Relaxed structures: Im-3m Cr(110) on F-43m SiC(110)

1 cell of Cr(110) on 1 of SiC(110), with [001] along [1-10]; the film is strained by +4.2% and +4.2% in the plane and −4.7% along its normal. The learned potential PET-MAD placed the film on the substrate, for up to three pairs of terminations. DFT then relaxed up to 6 Å on each side of the interface, with the rest of the substrate held and the rest of the film rigid, and the same atoms of each slab alone.

The strained slab of Im-3m Cr(110) alone (Cr12), relaxed in r2SCAN+rVV10:
12
Lattice="3.0762 0 0 0 4.3503 0 0 0 23.04" pbc="T T F"
Cr 1.541 0.184 6.395
Cr 0.003 2.359 6.395
Cr 0.003 0.183 8.425
Cr 1.541 2.359 8.425
Cr 1.541 0.183 10.467
Cr 0.003 2.359 10.467
Cr 0.003 0.184 12.514
Cr 1.541 2.359 12.514
Cr 1.541 0.184 14.504
Cr 0.003 2.359 14.504
Cr 0.003 0.184 16.492
Cr 1.541 2.359 16.492
